Relaxed crystal structures

Sm3InS (Pnma), relaxed in r2SCAN+rVV10:
{"group": "Pnma", "cell": {"a": 9.157, "b": 4.018, "c": 15.141}, "sites": [["Sm", "4c", 0.0297, 0.25, 0.1118], ["Sm", "4c", 0.1638, 0.25, 0.51], ["Sm", "4c", 0.2926, 0.25, 0.7842], ["In", "4c", 0.4308, 0.25, 0.172], ["S", "4c", 0.1582, 0.25, 0.9457]]}

InSn3Sb (Imm2), relaxed in r2SCAN+rVV10:
{"group": "Imm2", "cell": {"a": 4.623, "b": 23.116, "c": 6.548}, "sites": [["Sn", "2a", 0, 0, 0], ["Sn", "2b", 0, 0.5, 0.75], ["Sn", "4d", 0, 0.4025, 0.0141], ["Sn", "4d", 0, 0.1022, 0.763], ["In", "4d", 0, 0.1985, 0.0256], ["Sb", "4d", 0, 0.2996, 0.7774]]}

InSn3As (Imm2), relaxed in r2SCAN+rVV10:
{"group": "Imm2", "cell": {"a": 4.507, "b": 22.496, "c": 6.353}, "sites": [["Sn", "2a", 0, 0, 0], ["Sn", "2b", 0, 0.5, 0.7621], ["Sn", "4d", 0, 0.3962, 0.0161], ["Sn", "4d", 0, 0.1079, 0.7781], ["In", "4d", 0, 0.2042, 0.0605], ["As", "4d", 0, 0.2963, 0.7945]]}

InGe3P (Imm2), relaxed in r2SCAN+rVV10:
{"group": "Imm2", "cell": {"a": 4.05, "b": 20.354, "c": 5.77}, "sites": [["Ge", "2a", 0, 0, 0], ["Ge", "2b", 0, 0.5, 0.7453], ["Ge", "4d", 0, 0.405, 0.0131], ["Ge", "4d", 0, 0.0983, 0.7558], ["In", "4d", 0, 0.1984, 0.0399], ["P", "4d", 0, 0.3054, 0.8071]]}

Hf3InC (Pm-3m), relaxed in r2SCAN+rVV10:
{"group": "Pm-3m", "cell": {"a": 4.486}, "sites": [["Hf", "3c", 0, 0.5, 0.5], ["In", "1a", 0, 0, 0], ["C", "1b", 0.5, 0.5, 0.5]]}

Ti3InN (Pm-3m), relaxed in r2SCAN+rVV10:
{"group": "Pm-3m", "cell": {"a": 4.184}, "sites": [["Ti", "3c", 0, 0.5, 0.5], ["In", "1a", 0, 0, 0], ["N", "1b", 0.5, 0.5, 0.5]]}

InSn3Sb (Cc), relaxed in r2SCAN+rVV10:
{"group": "Cc", "cell": {"a": 14.63, "b": 6.569, "c": 10.354, "beta": 135.08}, "sites": [["Sb", "4a", 0, 0.8696, 0], ["In", "4a", 0.2024, 0.1203, 0.3041], ["Sn", "4a", 0.7944, 0.1185, 0.6998], ["Sn", "4a", 0.8949, 0.6329, 0.1008], ["Sn", "4a", 0.0979, 0.6249, 0.8914]]}

InSn3As (Pmn21), relaxed in r2SCAN+rVV10:
{"group": "Pmn2_1", "cell": {"a": 4.504, "b": 22.512, "c": 6.346}, "sites": [["Sn", "2a", 0, 0.0542, 0.0034], ["Sn", "2a", 0, 0.9494, 0.7622], ["Sn", "2a", 0, 0.8441, 0], ["Sn", "2a", 0, 0.1589, 0.7605], ["Sn", "2a", 0, 0.2628, 0.0123], ["Sn", "2a", 0, 0.7366, 0.7753], ["In", "2a", 0, 0.6392, 0.0522], ["As", "2a", 0, 0.3622, 0.7893], ["In", "2a", 0, 0.4529, 0.0619], ["As", "2a", 0, 0.545, 0.7977]]}

LiInGe3 (I-4), relaxed in r2SCAN+rVV10:
{"group": "I-4", "cell": {"a": 6.012, "c": 11.986}, "sites": [["In", "2a", 0, 0, 0], ["In", "2c", 0, 0.5, 0.25], ["Ge", "2b", 0, 0, 0.5], ["Ge", "2d", 0, 0.5, 0.75], ["Ge", "8g", 0.2745, 0.2483, 0.1212], ["Li", "4e", 0, 0, 0.2438]]}

InSn3As (P-42m), relaxed in r2SCAN+rVV10:
{"group": "P-42m", "cell": {"a": 6.392, "c": 31.549}, "sites": [["In", "1a", 0, 0, 0], ["In", "1d", 0.5, 0.5, 0], ["As", "4n", 0.2489, 0.2489, 0.0455], ["In", "4m", 0, 0.5, 0.0908], ["As", "4n", 0.2531, 0.2531, 0.8636], ["In", "2g", 0, 0, 0.1824], ["Sn", "2h", 0.5, 0.5, 0.1846], ["Sn", "4n", 0.245, 0.245, 0.2351], ["Sn", "4m", 0, 0.5, 0.2877], ["Sn", "4n", 0.2488, 0.2488, 0.659], ["Sn", "2g", 0, 0, 0.3942], ["Sn", "2h", 0.5, 0.5, 0.3935], ["Sn", "4n", 0.2506, 0.2506, 0.447], ["Sn", "2f", 0.5, 0, 0.5]]}

InSn3As (Pmn21), relaxed in r2SCAN+rVV10:
{"group": "Pmn2_1", "cell": {"a": 4.501, "b": 45.06, "c": 6.346}, "sites": [["Sn", "2a", 0, 0.0256, 0.0021], ["Sn", "2a", 0, 0.9733, 0.7606], ["Sn", "2a", 0, 0.921, 0.0021], ["Sn", "2a", 0, 0.0779, 0.7607], ["Sn", "2a", 0, 0.1302, 0.0024], ["Sn", "2a", 0, 0.8686, 0.7613], ["Sn", "2a", 0, 0.8161, 0.0023], ["Sn", "2a", 0, 0.1824, 0.7617], ["Sn", "2a", 0, 0.2349, 0], ["Sn", "2a", 0, 0.7635, 0.7611], ["Sn", "2a", 0, 0.7115, 0.0128], ["Sn", "2a", 0, 0.2887, 0.776], ["In", "2a", 0, 0.3372, 0.0531], ["As", "2a", 0, 0.6617, 0.7901], ["In", "2a", 0, 0.6162, 0.0621], ["As", "2a", 0, 0.3842, 0.7987], ["In", "2a", 0, 0.4306, 0.058], ["As", "2a", 0, 0.5701, 0.7976], ["In", "2a", 0, 0.5235, 0.0571], ["As", "2a", 0, 0.477, 0.7974]]}
